Relaxed surfaces of CsTa2FO5 (P41212)

Miller indices refer to the conventional cell with roughly a = 7.4 Å, c = 10.6 Å. A slab's termination, or an adsorbate's site, needn't be the most stable one. Unless it was free, the lattice is the bulk crystal's, which may come from another functional.

A (112) slab (12 Cs, 12 F, 60 O and 24 Ta atoms), relaxed in r2SCAN with the first 42 atoms held:
108
Lattice="10.4166 0 0 0 14.953 0 0 0 28.8121" pbc="T T F"
O 7.951 8.393 12.253
Ta 6.513 1.954 12.448
Ta 1.408 5.769 12.37
Ta 1.305 13.659 12.627
Ta 6.617 9.845 12.706
O 2.743 7.22 12.822
O 5.208 11.174 12.92
O 5.333 8.381 13.021
O 2.551 12.169 12.97
O 2.465 0.063 13.132
O 5.083 0.83 13.098
F 5.208 3.571 13.05
O 2.658 4.518 13.149
Ta 3.903 7.765 14.164
O 3.217 9.668 14.151
Ta 3.8 11.427 14.242
O 7.2 1.998 14.351
Cs 0 2.239 14.421
F 0.714 5.993 14.406
O 4.676 5.993 14.406
Cs 7.834 5.993 14.406
Cs 0 9.746 14.391
O 0.532 13.469 14.406
F 4.494 13.469 14.406
Cs 7.791 13.469 14.406
O 7.2 9.987 14.461
Ta 3.8 0.558 14.57
Ta 3.903 4.22 14.648
O 3.217 2.317 14.661
O 2.658 7.467 15.663
O 5.083 11.155 15.715
O 2.465 11.922 15.68
O 5.333 3.604 15.791
F 5.208 8.414 15.762
O 2.551 14.769 15.842
O 5.208 0.811 15.893
O 2.743 4.765 15.99
Ta 6.617 2.141 16.107
Ta 1.305 13.279 16.185
Ta 1.408 6.216 16.442
Ta 6.513 10.031 16.364
O 7.951 3.592 16.559
O 5.801 2.718 7.661
O 2.577 13.125 7.916
Cs 5.588 12.903 7.994
O 8.073 0.855 8.924
O 7.76 11.134 8.923
Ta 6.561 2.063 9.079
Ta 1.295 13.281 9.122
O 0.245 14.889 9.102
F 5.382 0.474 9.235
O 0.226 11.735 9.237
O 7.833 3.56 9.469
O 9.594 9.355 10.177
Ta 8.93 11.32 10.192
Ta 9.16 0.116 10.33
O 8.613 13.337 10.326
O 8.634 6.051 10.479
F 9.882 2.432 10.631
Cs 2.722 1.872 10.66
O 1.922 5.674 10.673
O 5.7 2.523 10.791
Cs 4.969 5.742 10.842
F 5.896 9.539 10.829
O 2.127 13.501 10.76
Ta 8.856 4.148 10.926
Cs 2.885 9.925 10.869
Ta 9.196 7.797 11.086
O 7.784 0.845 11.694
O 7.947 10.989 11.85
O 10.384 14.874 11.871
F 0.043 12.087 11.999
O 7.678 3.695 12.231
O 10.283 4.571 12.183
O 0.177 7.454 12.186
O 0.177 4.531 16.626
O 10.283 7.415 16.629
O 7.678 8.29 16.581
F 0.043 14.851 16.813
O 10.384 12.064 16.941
O 7.947 0.996 16.962
O 7.784 11.14 17.119
Ta 9.196 4.188 17.727
Cs 2.885 2.06 17.943
Ta 8.856 7.837 17.886
F 5.896 2.446 17.983
Cs 4.969 6.243 17.97
O 5.7 9.462 18.022
O 1.922 6.311 18.139
O 2.127 13.437 18.052
F 9.882 9.553 18.181
Cs 2.722 10.113 18.152
O 8.634 5.934 18.334
Ta 9.16 11.869 18.482
O 8.613 13.601 18.486
Ta 8.93 0.666 18.62
O 9.594 2.63 18.636
O 7.833 8.425 19.343
O 0.226 0.25 19.575
F 5.382 11.511 19.577
Ta 6.561 9.922 19.733
O 0.245 12.049 19.71
Ta 1.295 13.657 19.69
O 7.76 0.851 19.889
O 8.073 11.13 19.888
Cs 5.588 14.035 20.818
O 2.577 13.813 20.896
O 5.801 9.267 21.151

A (100) slab (8 Cs, 8 F, 40 O and 16 Ta atoms), relaxed in r2SCAN:
72
Lattice="7.3656 0 0 0 10.7279 0 0 0 32.1214" pbc="T T F"
F 5.54 3.178 7.292
Ta 5.518 4.278 8.819
O 6.874 5.474 8.895
O 0.004 8.419 8.917
O 3.975 5.23 9.023
O 1.772 6.42 10.115
Ta 7.282 7.145 10.082
O 5.61 3.252 10.334
O 5.273 7.25 10.345
Cs 5.47 10.459 10.503
Ta 3.582 6.436 10.68
O 2.105 10.175 10.659
Cs 1.885 2.52 10.774
O 0.32 8.164 11.718
O 3.918 5.024 11.813
F 6.756 5.293 11.756
O 3.134 7.797 11.969
Ta 1.879 9.263 12.166
Ta 5.49 3.808 12.43
O 4.265 2.422 12.72
F 0.51 0.023 12.825
O 7.01 2.684 12.767
O 3.405 10.435 12.952
Ta 3.79 1.051 14.133
O 1.997 1.898 14.14
O 5.454 4.571 14.117
Cs 5.558 8.036 14.162
O 5.689 0.72 14.287
Ta 0.103 1.556 14.324
Cs 1.788 5.442 14.286
O 1.715 8.798 14.261
O 7.048 2.891 15.537
F 4.222 2.623 15.609
O 0.559 0.203 15.714
O 3.322 10.677 15.685
Ta 1.779 9.532 15.966
Ta 5.586 4.168 16.156
O 4.044 5.313 16.436
O 6.807 5.567 16.408
F 3.144 7.987 16.512
O 0.317 8.254 16.585
Cs 5.578 0.078 17.835
O 1.676 6.084 17.834
Ta 7.263 6.92 17.797
O 5.65 3.435 17.86
Cs 1.807 2.672 17.96
Ta 3.576 6.414 17.989
O 5.369 7.262 17.981
O 1.911 9.935 18.005
O 3.961 5.071 19.17
F 6.855 5.387 19.296
O 3.1 7.786 19.401
O 0.355 8.048 19.355
Ta 1.875 9.172 19.691
Ta 5.487 3.899 19.955
O 4.232 2.433 20.152
O 3.448 10.388 20.308
O 7.046 2.8 20.404
F 0.61 10.657 20.366
Cs 5.481 7.884 21.347
Ta 3.783 1.072 21.442
O 5.261 4.811 21.463
Cs 1.895 5.095 21.618
O 2.093 1.886 21.776
O 1.756 8.616 21.787
O 5.593 1.057 22.006
Ta 0.084 1.781 22.039
O 3.391 10.594 23.098
O 0.491 0.11 23.226
O 7.362 3.055 23.205
Ta 1.848 9.642 23.302
F 1.826 8.542 24.83

A (102) slab (12 Cs, 12 F, 60 O and 24 Ta atoms), relaxed in r2SCAN with the first 49 atoms held:
108
Lattice="7.3656 0 0 0 18.2236 0 0 0 30.194" pbc="T T F"
O 4.018 15.726 12.331
O 1.791 3.587 12.419
F 4.188 11.28 12.526
F 6.861 15.835 12.526
O 7.031 11.432 12.69
Ta 3.61 17.502 12.676
O 3.348 5.755 12.956
Ta 7.292 17.908 12.97
F 3.178 1.351 13.121
F 0.505 5.907 13.121
O 5.474 13.6 13.228
O 0.335 1.461 13.316
O 5.398 18.013 13.332
Cs 1.857 9.395 13.898
Cs 1.826 13.951 13.898
Ta 1.764 2.63 14.143
Ta 5.602 11.86 14.057
O 5.575 9.925 14.438
O 5.65 5.227 14.542
O 3.151 17.146 14.614
O 3.307 3.642 14.77
Ta 3.756 5.539 14.753
O 0.376 17.31 14.77
O 0.531 3.74 14.974
O 4.214 7.492 15.009
Ta 0.073 5.694 15.229
O 6.989 7.59 15.213
O 4.059 12.146 15.213
O 1.967 6.006 15.44
O 6.834 12.31 15.368
O 1.892 1.307 15.544
Ta 5.447 8.603 15.84
Ta 1.919 17.596 15.926
Cs 5.539 1.837 16.084
Cs 5.509 15.505 16.084
O 4.018 9.772 16.667
O 1.715 11.443 16.651
O 1.791 15.856 16.755
F 4.188 5.325 16.862
F 6.861 9.881 16.862
O 7.031 5.478 17.026
Ta 3.61 11.548 17.012
Ta 7.292 11.954 17.306
O 3.348 18.024 17.292
F 3.178 13.621 17.457
F 0.505 18.176 17.457
O 5.474 7.646 17.564
O 5.398 12.059 17.668
O 0.335 13.73 17.652
O 3.53 11.977 8.337
O 6.158 0.22 8.44
F 3.727 17.041 8.797
Cs 1.832 14.831 9.245
Cs 1.605 1.051 9.459
O 3.15 9.451 9.768
Ta 5.417 17.567 9.784
Ta 3.707 11.45 9.968
O 5.793 15.692 10.024
O 1.1 6.446 10.123
O 5.666 11.027 10.051
Ta 1.774 8.262 10.318
O 3.32 4.823 10.433
O 1.799 11.749 10.536
O 4.166 13.327 10.702
O 0.433 9.413 10.807
Ta 7.301 11.517 10.893
O 6.933 13.382 10.87
O 4.077 0.132 10.985
O 6.771 18.127 11.066
Ta 5.397 14.472 11.488
Ta 2.099 5.358 11.566
O 2.503 7.652 11.836
Cs 5.33 2.987 11.901
Cs 5.474 7.922 11.967
O 1.73 17.415 12.307
Cs 1.665 3.005 18.331
Ta 5.621 5.917 18.278
Cs 1.77 8.393 18.382
Ta 1.755 14.921 18.479
O 5.62 3.885 18.598
O 3.086 11.287 18.905
O 0.386 11.119 18.996
O 3.28 15.978 19.065
Ta 3.647 17.856 19.096
O 0.483 15.988 19.289
O 4.183 1.602 19.42
O 5.499 17.489 19.4
O 4.068 6.012 19.544
O 6.935 6.237 19.608
O 1.985 0.029 19.938
O 6.855 1.532 19.997
O 2.16 13.72 19.96
Ta 0.024 17.808 20.013
Ta 5.454 2.791 20.071
Ta 1.756 11.872 20.22
Cs 5.439 14.434 20.628
Cs 5.319 10.081 21.017
F 6.931 3.916 21.057
O 4.211 3.789 21.201
F 0.09 12.387 21.225
Ta 3.794 5.675 21.356
Ta 7.348 6.1 21.47
O 2.54 11.053 21.57
O 1.88 5.49 21.655
F 3.591 7.565 21.708
O 0.2 7.799 21.749
O 7.16 17.373 21.668
O 5.548 5.886 22.183

A (102) slab (20 Cs, 20 F, 100 O and 40 Ta atoms), relaxed in r2SCAN with the first 50 atoms held:
180
Lattice="7.3656 0 0 0 18.2236 0 0 0 38.8661" pbc="T T F"
O 4.018 9.772 16.667
O 1.715 11.443 16.651
O 1.791 15.856 16.755
F 4.188 5.325 16.862
F 6.861 9.881 16.862
O 7.031 5.478 17.026
Ta 3.61 11.548 17.012
Ta 7.292 11.954 17.306
O 3.348 18.024 17.292
F 3.178 13.621 17.457
F 0.505 18.176 17.457
O 5.474 7.646 17.564
O 5.398 12.059 17.668
O 0.335 13.73 17.652
Cs 1.857 3.441 18.234
Cs 1.826 7.997 18.234
Ta 5.602 5.906 18.393
Ta 1.764 14.899 18.479
O 5.575 3.971 18.774
O 5.65 17.496 18.878
O 3.151 11.191 18.95
O 0.376 11.356 19.106
O 3.307 15.912 19.106
Ta 3.756 17.808 19.089
O 4.214 1.538 19.345
O 0.531 16.009 19.31
O 6.989 1.636 19.549
O 4.059 6.192 19.549
Ta 0.073 17.963 19.565
O 6.834 6.356 19.704
O 1.967 0.052 19.776
O 1.892 13.577 19.88
Ta 5.447 2.648 20.176
Ta 1.919 11.642 20.262
Cs 5.509 9.551 20.42
Cs 5.539 14.107 20.42
O 4.018 3.817 21.003
O 1.715 5.489 20.987
O 1.791 9.902 21.091
F 6.861 3.927 21.198
F 4.188 17.595 21.198
Ta 3.61 5.594 21.349
O 7.031 17.747 21.362
Ta 7.292 5.999 21.642
O 3.348 12.07 21.628
F 3.178 7.666 21.793
F 0.505 12.222 21.793
O 5.474 1.692 21.9
O 5.398 6.105 22.004
O 0.335 7.776 21.988
O 3.599 11.859 8.343
O 6.072 0.127 8.424
F 3.639 16.929 8.899
Cs 1.85 14.603 9.055
Cs 1.589 1.029 9.476
Ta 5.365 17.465 9.767
O 3.295 9.404 9.886
O 5.891 15.612 9.901
Ta 3.802 11.39 9.993
O 5.767 11.028 10.108
O 1.251 6.551 10.159
O 3.415 4.907 10.446
Ta 1.882 8.308 10.511
O 1.889 11.706 10.581
O 4.232 13.289 10.654
O 0.473 9.419 10.907
O 7.04 13.349 10.906
O 4.134 0.214 10.982
Ta 0.033 11.463 10.988
O 6.771 17.989 11.034
Ta 5.481 14.425 11.405
Ta 2.225 5.44 11.618
Cs 5.41 3.128 11.947
Cs 5.542 7.858 12.024
O 2.54 7.674 12.063
O 4.185 15.833 12.069
O 1.703 3.723 12.319
O 1.791 17.376 12.296
F 4.255 11.165 12.498
F 6.899 15.726 12.519
Ta 3.679 17.551 12.646
O 7.138 11.373 12.795
Ta 7.308 17.819 12.875
O 3.562 5.632 12.995
F 3.196 1.384 13.135
F 0.502 5.983 13.11
O 0.384 1.411 13.164
O 5.46 13.548 13.167
O 5.444 17.989 13.413
Cs 1.775 14.048 13.914
Ta 1.714 2.613 14.043
Ta 5.539 11.824 14.035
Cs 1.79 9.513 14.283
O 5.57 9.897 14.448
O 5.668 5.161 14.612
O 3.178 17.145 14.586
O 3.271 3.597 14.744
O 0.42 17.247 14.73
Ta 3.786 5.464 14.823
O 0.508 3.723 14.909
O 4.216 7.45 15.032
Ta 0.093 5.682 15.215
O 6.983 7.574 15.222
O 4.026 12.136 15.197
O 1.984 5.967 15.448
O 6.78 12.276 15.372
O 1.829 1.304 15.465
Ta 5.437 8.578 15.844
Ta 1.918 17.592 15.886
Cs 5.57 1.751 16.087
Cs 5.538 15.551 16.091
Cs 1.884 2.004 22.621
Cs 1.864 15.835 22.606
Ta 1.77 8.936 22.816
Ta 5.604 18.205 22.756
O 5.548 16.207 23.074
O 5.647 11.534 23.205
O 3.12 5.288 23.294
O 3.312 9.957 23.444
Ta 3.759 11.847 23.412
O 0.364 5.405 23.453
O 0.522 10.056 23.613
O 4.202 13.79 23.721
Ta 0.096 12.014 23.839
O 4.109 0.231 23.913
O 6.97 13.87 23.9
O 6.876 0.36 24.053
O 1.97 12.308 24.113
O 1.878 7.642 24.221
Ta 5.426 14.966 24.48
Ta 1.869 5.696 24.632
Cs 5.551 8.07 24.587
Cs 5.565 3.533 24.978
O 1.786 17.7 25.236
O 4.092 16.069 25.417
F 6.924 16.112 25.422
O 1.824 3.955 25.458
F 4.222 11.615 25.567
O 7.033 11.707 25.658
Ta 3.654 17.875 25.796
O 3.4 6.234 25.942
Ta 0.022 18.134 26.001
F 3.244 1.728 26.102
F 0.534 6.299 26.124
O 5.493 0.105 26.329
O 5.517 13.902 26.27
O 0.533 1.633 26.518
Ta 5.678 12.189 26.917
Cs 1.713 9.39 26.998
Cs 1.821 14.549 26.996
Ta 1.836 3.013 27.206
O 5.62 10.132 27.303
O 3.11 17.642 27.613
O 3.357 4.082 27.733
Ta 3.696 5.992 27.735
O 0.461 17.268 27.667
O 0.516 4.051 27.951
O 5.562 5.582 27.967
O 4.21 7.876 28.241
O 7.036 12.45 28.243
O 4.136 12.325 28.256
O 2.006 6.302 28.573
O 2.263 1.827 28.707
Ta 0.049 5.898 28.665
O 6.909 7.827 28.691
Ta 5.509 9.1 28.805
Ta 1.716 0.001 28.9
Cs 5.44 2.744 29.611
Cs 5.319 16.332 29.69
F 0.01 0.551 29.771
F 6.993 10.194 29.768
O 4.285 10.107 29.944
Ta 3.875 11.995 30.053
Ta 0.068 12.419 30.102
O 7.139 5.416 30.308
O 1.95 11.806 30.327
O 0.279 14.135 30.294
O 2.459 17.417 30.264
F 3.654 13.87 30.495
O 5.651 12.222 30.846

A (110) slab (8 Cs, 8 F, 40 O and 16 Ta atoms), relaxed in r2SCAN with the first 22 atoms held:
72
Lattice="10.4166 0 0 0 10.7279 0 0 0 27.0464" pbc="T T F"
Ta 9.112 3.785 12.115
Ta 1.305 6.943 12.115
Ta 6.617 1.103 12.218
Ta 3.8 9.625 12.218
F 0 5.364 12.809
O 5.208 0 12.991
O 7.866 4.615 13.398
O 2.551 6.113 13.398
Cs 2.626 2.682 13.523
F 5.923 2.682 13.523
O 9.884 2.682 13.523
O 0.532 8.046 13.523
F 4.494 8.046 13.523
Cs 7.791 8.046 13.523
O 7.866 0.749 13.648
O 2.551 9.979 13.648
O 5.208 5.364 14.055
F 0 0 14.237
Ta 6.617 4.261 14.828
Ta 3.8 6.467 14.828
Ta 9.112 1.579 14.932
Ta 1.305 9.149 14.932
Cs 7.447 3.219 7.16
F 2.098 4.158 7.932
F 2.894 0.571 8.32
O 4.964 2.613 8.302
O 7.791 5.752 8.265
O 0.031 5.33 8.946
O 5.565 10.547 8.915
Ta 4.141 1.525 9.422
Ta 8.92 6.322 9.527
O 7.868 8.138 9.484
Ta 1.449 4.214 9.722
Ta 6.478 9.337 9.935
O 2.784 2.799 10.065
O 0.124 3.36 10.817
Cs 5.279 5.021 10.807
O 2.12 5.515 10.808
O 5.382 1.819 10.94
O 8.368 5.222 10.916
O 10.314 7.292 10.869
Cs 0.276 10.554 10.873
O 3.318 0.118 10.982
O 5.242 8.602 11.077
O 7.408 10.455 11.117
O 7.937 2.475 11.555
O 2.505 8.246 11.571
O 7.911 2.882 15.476
O 2.479 7.839 15.493
O 3.009 5.092 15.93
O 5.175 3.238 15.97
O 7.098 5.482 16.065
O 5.034 7.183 16.106
O 2.048 10.586 16.13
O 8.298 0.152 16.24
O 0.103 1.929 16.177
Cs 10.14 5.189 16.178
O 10.293 8.723 16.23
Cs 5.138 10.388 16.238
O 7.631 8.164 16.98
Ta 3.939 3.973 17.112
Ta 8.969 9.577 17.325
Ta 1.496 0.959 17.519
O 2.549 2.775 17.563
Ta 6.274 6.891 17.625
O 4.851 5.185 18.131
O 10.386 10.695 18.1
F 7.521 5.937 18.727
O 5.45 7.979 18.743
O 2.626 0.388 18.781
F 8.328 9.512 19.117
Cs 2.949 8.569 19.861

A (103) slab (16 Cs, 16 F, 80 O and 32 Ta atoms), relaxed in r2SCAN with the first 62 atoms held:
144
Lattice="7.3656 0 0 0 24.5634 0 0 0 29.9881" pbc="T T F"
O 4.018 2.724 12.551
F 6.861 2.797 12.763
O 1.715 4.372 12.831
O 3.307 14.963 12.819
O 5.65 16.562 12.875
Cs 5.509 8.47 12.99
O 0.531 15.023 13.037
Cs 1.857 20.779 12.977
O 5.474 0.473 13.059
Ta 3.756 16.832 13.138
Ta 3.61 4.411 13.205
Ta 1.919 10.556 13.203
O 1.892 12.528 13.169
Ta 7.292 4.758 13.566
Ta 0.073 16.901 13.633
O 5.575 21.206 13.602
Ta 5.602 23.177 13.568
O 1.791 8.697 13.712
O 4.214 18.71 13.734
Cs 1.826 0.7 13.781
Cs 5.539 12.954 13.794
O 5.398 4.798 13.941
O 1.967 17.171 13.896
F 3.178 6.373 14.008
O 6.989 18.77 13.952
O 0.335 6.446 14.22
O 3.348 10.736 14.624
Ta 5.447 19.656 14.748
F 0.505 10.857 14.813
O 4.059 23.255 14.756
O 6.834 23.389 14.938
O 3.151 3.718 15.05
O 0.376 3.853 15.232
Ta 1.764 7.451 15.24
F 4.188 16.25 15.176
O 7.031 16.371 15.364
O 4.018 20.661 15.768
O 3.307 8.337 16.036
F 6.861 20.734 15.98
O 1.715 22.309 16.048
O 5.65 9.936 16.092
Cs 5.509 1.844 16.207
Cs 1.857 14.153 16.194
O 0.531 8.397 16.254
O 5.474 18.41 16.276
Ta 1.919 3.93 16.42
O 1.892 5.901 16.386
Ta 3.756 10.206 16.355
Ta 3.61 22.349 16.422
O 5.575 14.58 16.819
Ta 5.602 16.551 16.785
Ta 7.292 22.696 16.783
O 1.791 2.071 16.929
Ta 0.073 10.275 16.85
Cs 5.539 6.328 17.011
O 4.214 12.084 16.951
Cs 1.826 18.637 16.998
O 1.967 10.545 17.113
O 6.989 12.144 17.169
O 5.398 22.735 17.157
F 3.178 24.31 17.225
O 0.335 24.384 17.437
O 3.622 24.267 7.946
O 1.174 18.618 8.71
O 3.387 16.966 8.764
O 3.243 21.565 8.955
O 6.195 6.036 9.169
F 3.769 4.621 9.288
O 3.784 9.429 9.304
Ta 1.851 20.335 9.276
O 1.759 11.35 9.465
O 5.746 23.08 9.528
Ta 3.781 23.515 9.482
Cs 1.762 2.553 9.65
F 7.172 9.528 9.569
Cs 1.604 6.905 9.949
O 5.485 11.614 10.009
Cs 5.529 15.207 10.01
Ta 2.174 17.333 9.964
O 0.51 21.349 9.983
Ta 3.591 10.972 10.058
O 1.86 23.694 10.097
O 5.831 3.093 10.285
Ta 0.033 11.297 10.321
Ta 5.439 4.986 10.365
O 4.203 0.661 10.523
O 1.686 15.501 10.498
Ta 0.006 23.407 10.462
O 2.578 19.386 10.642
O 6.981 0.67 10.787
F 3.25 13.109 10.808
Cs 5.519 19.757 10.854
O 0.338 13.078 10.957
O 3.512 17.28 11.386
Ta 5.415 1.659 11.512
F 0.501 17.592 11.602
O 6.783 5.317 11.733
O 4.072 5.523 11.685
O 3.25 10.396 11.843
Ta 1.749 14.128 11.938
F 4.283 22.803 11.917
O 0.321 10.544 12.01
O 7.15 22.925 12.214
O 3.467 4.183 17.774
O 4.004 16.563 17.978
F 0.6 4.304 18.071
Ta 5.431 12.979 18.05
O 6.933 16.711 18.145
O 0.389 21.584 18.303
O 3.1 21.79 18.255
F 4.184 9.515 18.386
Ta 1.732 0.885 18.476
O 7.194 9.827 18.602
O 4.021 14.029 19.031
Cs 1.837 7.35 19.134
O 3.299 1.874 19.201
F 6.933 13.998 19.18
O 6.261 7.721 19.346
O 0.52 1.883 19.465
Ta 3.689 3.701 19.526
O 5.368 11.606 19.49
Ta 1.756 22.121 19.623
Ta 3.715 15.81 19.667
O 2.148 24.014 19.703
O 5.543 3.413 19.891
Ta 7.273 16.135 19.93
O 4.192 5.758 20.005
Ta 5.857 9.774 20.024
Cs 1.846 11.9 19.978
O 1.802 15.493 19.98
Cs 5.287 20.202 20.039
Cs 5.445 24.554 20.338
F 3.489 17.579 20.419
Ta 0.098 3.592 20.506
O 2.063 4.027 20.46
O 5.441 15.757 20.523
Ta 5.534 6.772 20.712
O 0.101 17.678 20.684
F 0.086 22.486 20.701
O 2.512 21.071 20.819
O 6.926 5.542 21.033
O 7.07 10.141 21.224
O 4.857 8.489 21.278
O 7.305 2.84 22.042

A (101) slab (8 Cs, 8 F, 40 O and 16 Ta atoms), relaxed in r2SCAN with the first 38 atoms held:
72
Lattice="7.3656 0 0 0 13.0131 0 0 0 31.0977" pbc="T T F"
Ta 3.61 2.161 12.442
Ta 7.292 2.641 12.584
O 4.018 0.37 12.708
Ta 1.764 5.809 12.708
Ta 0.073 9.06 12.711
O 1.967 9.424 12.806
F 6.861 0.539 12.855
O 5.398 2.86 12.89
O 3.307 6.972 12.962
O 0.531 7.132 13.122
O 5.474 11.678 14.262
O 3.151 2.47 14.388
F 4.188 9.256 14.373
O 0.376 2.677 14.48
O 1.892 5.029 14.47
O 7.031 9.455 14.478
Cs 5.539 5.709 14.802
Cs 1.826 12.232 14.777
Ta 1.919 3.332 15.474
Ta 5.602 10.314 15.623
Cs 5.509 1.413 16.32
Cs 1.857 7.937 16.295
O 3.348 4.191 16.62
O 5.575 8.617 16.628
O 4.059 10.968 16.618
F 0.505 4.389 16.724
O 6.834 11.175 16.71
O 1.791 1.967 16.836
O 4.214 6.513 17.976
O 6.989 6.673 18.136
F 3.178 0.093 18.242
O 1.715 10.785 18.208
O 5.65 4.221 18.291
O 0.335 0.262 18.39
Ta 3.756 4.586 18.387
Ta 5.447 7.837 18.39
Ta 3.61 11.005 18.514
Ta 7.292 11.485 18.656
O 6.001 2.007 8.151
F 3.894 0.32 8.881
Ta 5.372 1.365 9.647
Cs 5.342 5.28 10.132
Cs 1.571 12.457 10.205
O 3.237 8.21 10.534
O 5.853 12.677 10.537
O 4.035 2.423 10.579
O 6.773 2.2 10.784
O 4.233 10.681 11.857
F 3.113 4.448 11.993
O 5.741 8.376 12.043
Ta 3.752 8.741 12.127
O 7.029 10.819 12.092
O 1.73 1.957 12.199
O 0.414 4.495 12.164
Ta 5.468 11.985 12.274
Ta 1.786 1.66 18.823
O 4.096 9.15 18.933
O 5.413 11.688 18.898
O 3.346 2.826 19.006
Ta 0.069 4.904 18.97
O 2.058 5.27 19.054
F 6.796 9.198 19.104
O 0.55 2.965 19.241
O 3.09 11.445 20.314
O 0.352 11.223 20.519
O 2.17 0.969 20.561
O 6.92 5.436 20.564
Cs 5.254 1.188 20.893
Cs 1.66 8.366 20.966
Ta 1.689 12.281 21.45
F 0.212 0.312 22.216
O 2.318 11.639 22.946

A (110) slab (8 Cs, 8 F, 40 O and 16 Ta atoms), relaxed in r2SCAN with the first 22 atoms held:
72
Lattice="10.4166 0 0 0 10.7279 0 0 0 27.0464" pbc="T T F"
Ta 9.112 3.785 12.115
Ta 1.305 6.943 12.115
Ta 6.617 1.103 12.218
Ta 3.8 9.625 12.218
F 0 5.364 12.809
O 5.208 0 12.991
O 7.866 4.615 13.398
O 2.551 6.113 13.398
Cs 2.626 2.682 13.523
F 5.923 2.682 13.523
O 9.884 2.682 13.523
O 0.532 8.046 13.523
F 4.494 8.046 13.523
Cs 7.791 8.046 13.523
O 7.866 0.749 13.648
O 2.551 9.979 13.648
O 5.208 5.364 14.055
F 0 0 14.237
Ta 6.617 4.261 14.828
Ta 3.8 6.467 14.828
Ta 9.112 1.579 14.932
Ta 1.305 9.149 14.932
F 0.313 3.144 8.154
O 2.439 5.154 8.178
F 6.944 9.979 8.213
O 4.632 1.361 8.443
Cs 7.714 2.295 8.392
O 10.02 5.735 8.86
O 7.163 7.273 9.002
Ta 1.229 4.489 9.253
Ta 6.721 8.989 9.825
O 2.553 3.021 9.913
Ta 8.851 6.692 9.927
Ta 3.855 1.701 9.982
Cs 4.659 5.638 10.366
O 7.028 0.026 10.771
O 10.345 3.529 10.791
O 1.753 5.586 10.809
O 8.22 8.553 10.793
O 3.17 0.147 10.934
O 10.301 7.437 10.93
O 5.189 8.761 10.867
O 8.229 5.371 10.995
Cs 10.414 0.026 11.226
O 5.226 2.18 11.152
O 7.884 2.477 11.555
O 2.578 8.227 11.577
O 7.839 2.864 15.47
O 2.533 7.841 15.491
Cs 0.003 5.389 15.821
O 5.191 7.544 15.894
O 2.188 0.007 16.051
O 0.115 2.073 16.116
O 7.247 5.511 16.112
O 8.664 0.223 16.238
O 5.228 3.397 16.179
O 2.197 3.189 16.254
O 3.388 5.39 16.275
O 0.072 8.893 16.256
Cs 5.758 0.274 16.68
Ta 1.566 1.328 17.119
Ta 6.561 7.065 17.064
O 7.864 8.385 17.133
Ta 3.695 3.625 17.221
Ta 9.188 9.853 17.794
O 3.253 1.909 18.045
O 0.397 0.371 18.186
O 5.785 6.725 18.604
Cs 2.702 7.659 18.655
F 3.472 4.616 18.834
F 10.104 8.508 18.892
O 7.978 10.518 18.869
